Relaxed surfaces of ScNb2B6 (P6/mmm)

Miller indices refer to the conventional cell with roughly a = 3.1 Å, c = 10.1 Å. A slab's termination, or an adsorbate's site, needn't be the most stable one. Unless it was free, the lattice is the bulk crystal's, which may come from another functional.

A (0001) slab (24 B, 8 Nb and 4 Sc atoms), relaxed in r2SCAN:
36
Lattice="3.1018 0 0 0 5.3724 0 0 0 35.2576" pbc="T T F"
Sc 0 0 7.586
B 1.551 0.941 9.144
B 1.551 4.431 9.144
B 0 1.805 9.214
B 0 3.568 9.214
Nb 0 0 10.88
Nb 1.551 2.686 10.921
B 1.551 0.893 12.525
B 0 1.786 12.538
B 0 3.586 12.538
B 1.551 4.48 12.525
Nb 0 0 14.183
Nb 1.551 2.686 14.165
B 1.551 0.895 15.88
B 0 1.79 15.879
B 0 3.582 15.879
B 1.551 4.478 15.88
Sc 0 0 17.63
Sc 1.551 2.686 17.628
B 1.551 0.896 19.378
B 0 1.791 19.378
B 0 3.581 19.378
B 1.551 4.477 19.378
Nb 0 0 21.093
Nb 1.551 2.686 21.075
B 1.551 0.9 22.72
B 0 1.793 22.732
B 0 3.579 22.732
B 1.551 4.473 22.72
Nb 0 0 24.337
Nb 1.551 2.686 24.378
B 1.551 0.882 26.044
B 1.551 4.491 26.044
B 0 1.745 26.113
B 0 3.628 26.113
Sc 1.551 2.686 27.671

A (0001) slab (12 B, 4 Nb and 2 Sc atoms), relaxed in r2SCAN with the first 9 atoms held:
18
Lattice="3.1018 0 0 -1.5509 2.6862 0 0 0 33.5088" pbc="T T F"
Nb 0 0 12.424
B 1.551 0.895 14.131
B 0 1.791 14.131
Sc 0 0 15.88
B 1.551 0.895 17.629
B 0 1.791 17.629
Nb 0 0 19.336
B 1.551 0.895 20.969
B 0 1.791 20.969
B 1.551 0.895 7.495
B 0 1.791 7.495
Nb 0 0 9.151
B 1.551 0.895 10.782
B 0 1.791 10.782
Nb 0 0 22.594
B 1.551 0.895 24.313
B 0 1.791 24.313
Sc 0 0 25.973

A (10-13) slab (30 B, 10 Nb and 5 Sc atoms), relaxed in r2SCAN:
45
Lattice="3.1018 0 0 1.5509 12.9827 0 0 0 24.0912" pbc="T T F"
B 3.101 1.817 7.54
B 1.551 6.012 7.555
B 3.101 10.586 7.633
Sc 3.102 7.979 7.74
B 1.55 1.209 7.912
Nb 1.551 3.593 7.919
B 3.102 5.467 7.995
Nb 1.551 12.373 7.971
B 1.551 9.952 8.078
B 1.551 8.804 9.544
B 1.551 0.116 9.603
B 3.102 4.352 9.56
Nb 3.101 1.923 9.947
Sc 1.551 6.309 9.949
Nb 3.102 10.688 9.983
B 1.551 3.806 10.246
B 3.102 8.254 10.261
B 1.551 12.523 10.294
B 1.551 2.702 11.691
B 3.101 7.143 11.699
B 1.551 11.417 11.701
Nb 1.551 0.27 12.038
Sc 3.102 4.646 12.046
Nb 1.551 9.022 12.054
B 3.102 2.148 12.392
B 1.551 6.589 12.401
B 3.102 10.857 12.39
B 3.102 1.038 13.83
B 1.551 5.486 13.845
B 3.102 9.75 13.797
Sc 1.551 2.982 14.142
Nb 3.102 7.368 14.144
Nb 1.551 11.586 14.108
B 1.551 0.487 14.547
B 3.102 4.939 14.532
B 1.551 9.176 14.489
B 3.102 12.322 16.013
B 3.102 3.824 16.096
Nb 3.102 9.901 16.12
Nb 1.551 5.698 16.172
B 1.551 8.082 16.18
Sc 3.102 1.313 16.351
B 1.551 3.279 16.537
B 1.551 11.688 16.458
B 3.102 7.475 16.551

A (11-26) slab (54 B, 18 Nb and 9 Sc atoms), relaxed in r2SCAN:
81
Lattice="5.3724 0 0 0 13.7912 0 0 0 24.1423" pbc="T T F"
Sc 0 9.64 7.443
B 0.845 2.757 7.567
B 4.528 2.757 7.567
Nb 0 4.971 7.622
B 0.81 7.219 7.559
B 4.562 7.219 7.559
Nb 0 0.458 7.695
B 0.848 12.06 7.666
B 4.524 12.06 7.666
B 1.81 1.655 8.475
B 3.563 1.655 8.475
B 1.805 6.144 8.47
B 3.568 6.144 8.47
Nb 2.686 3.884 8.639
Sc 2.686 8.546 8.557
B 1.784 10.917 8.575
B 3.589 10.917 8.575
Nb 2.686 13.199 8.688
B 0.903 0.638 9.8
B 4.469 0.638 9.8
Nb 0 2.865 9.815
B 0.888 5.158 9.76
B 4.484 5.158 9.76
Sc 0 7.516 9.813
B 0.901 9.863 9.769
B 4.472 9.863 9.769
Nb 0 12.163 9.879
Nb 2.686 1.822 10.905
B 1.797 4.112 10.897
B 3.576 4.112 10.897
Sc 2.686 6.457 10.893
B 1.789 8.802 10.912
B 3.583 8.802 10.912
Nb 2.686 11.108 10.927
B 1.8 13.364 10.929
B 3.572 13.364 10.929
Nb 0 0.78 12.048
B 0.901 3.075 12.062
B 4.471 3.075 12.062
Sc 0 5.42 12.071
B 0.901 7.765 12.08
B 4.471 7.765 12.08
Nb 0 10.059 12.095
B 0.907 12.315 12.071
B 4.466 12.315 12.071
B 1.789 2.037 13.231
B 3.583 2.037 13.231
Sc 2.686 4.382 13.249
B 1.797 6.727 13.245
B 3.576 6.727 13.245
Nb 2.686 9.017 13.238
B 1.8 11.266 13.213
B 3.572 11.266 13.213
Nb 2.686 13.523 13.215
Sc 0 3.323 14.33
Nb 0 7.975 14.327
B 0.903 10.202 14.342
B 4.469 10.202 14.342
Nb 0 12.468 14.264
B 0.901 0.976 14.374
B 4.472 0.976 14.374
B 0.888 5.682 14.382
B 4.484 5.682 14.382
Nb 2.686 6.955 15.503
Nb 2.686 11.432 15.454
Sc 2.686 2.293 15.585
B 1.784 13.713 15.567
B 3.589 13.713 15.567
B 1.805 4.696 15.672
B 3.568 4.696 15.672
B 1.81 9.184 15.667
B 3.563 9.184 15.667
Nb 0 10.381 16.447
Nb 0 5.868 16.52
B 0.848 12.571 16.477
B 4.524 12.571 16.477
B 0.81 3.62 16.583
B 4.562 3.62 16.583
B 0.845 8.082 16.575
B 4.528 8.082 16.575
Sc 0 1.2 16.699

A (10-12) slab (60 B, 20 Nb and 10 Sc atoms), relaxed in r2SCAN:
90
Lattice="3.1018 0 0 0 23.0192 0 0 0 26.8269" pbc="T T F"
B 1.551 6.666 7.542
Sc 0 20.386 7.521
B 1.551 18.539 7.666
B 0 6.445 7.966
B 0 2.716 8.235
B 0 18.076 8.243
Nb 1.551 4.497 8.26
B 0 14.447 8.366
Nb 1.551 16.247 8.445
B 1.551 2.216 8.74
B 1.551 13.913 8.836
B 1.551 21.599 9.116
Nb 0 0.493 9.155
B 1.551 10.351 9.158
Nb 0 12.157 9.198
Sc 1.551 7.835 9.646
B 0 5.728 9.676
B 0 9.82 9.72
B 0 17.282 9.939
B 0 21.175 9.882
Sc 1.551 19.253 9.97
B 1.551 5.323 10.477
B 1.551 1.525 10.599
Nb 0 3.375 10.575
B 1.551 13.144 10.685
Nb 0 14.976 10.73
B 1.551 16.861 10.715
B 0 8.917 11.331
B 0 1.115 11.401
Nb 1.551 10.837 11.463
B 0 12.693 11.464
B 0 20.371 11.532
Nb 1.551 22.275 11.474
B 1.551 4.517 12.09
Sc 0 6.505 12.083
B 1.551 8.481 12.116
B 1.551 16.035 12.327
Sc 0 18.003 12.345
B 1.551 19.954 12.33
Nb 1.551 2.169 12.94
B 0 4.107 12.895
B 0 0.312 13.016
B 0 11.843 13.03
Nb 1.551 13.703 13.057
B 0 15.617 13.117
B 1.551 7.627 13.71
Nb 0 9.541 13.77
B 1.551 11.401 13.797
B 1.551 22.932 13.811
B 1.551 19.137 13.932
Nb 0 21.075 13.887
B 0 3.289 14.497
Sc 1.551 5.241 14.482
B 0 7.209 14.5
B 0 14.763 14.711
Sc 1.551 16.739 14.744
B 0 18.726 14.737
B 1.551 2.873 15.295
Nb 0 0.969 15.353
B 1.551 10.551 15.363
Nb 0 12.407 15.364
B 1.551 22.129 15.426
B 1.551 14.326 15.496
B 0 6.383 16.112
Nb 1.551 8.268 16.097
B 0 10.099 16.142
B 0 21.719 16.228
B 0 17.921 16.35
Nb 1.551 19.869 16.251
B 1.551 2.069 16.945
Sc 0 3.991 16.857
B 1.551 5.962 16.888
B 1.551 13.424 17.107
Sc 0 15.409 17.181
B 1.551 17.516 17.15
Nb 1.551 11.087 17.629
B 0 1.644 17.711
B 0 12.893 17.669
Nb 1.551 22.751 17.672
B 0 9.331 17.991
B 0 21.028 18.087
Nb 0 6.997 18.382
B 1.551 8.797 18.46
B 1.551 5.168 18.584
Nb 0 18.747 18.567
B 1.551 20.527 18.591
B 1.551 16.799 18.861
B 0 4.705 19.16
Sc 1.551 2.858 19.306
B 0 16.578 19.285
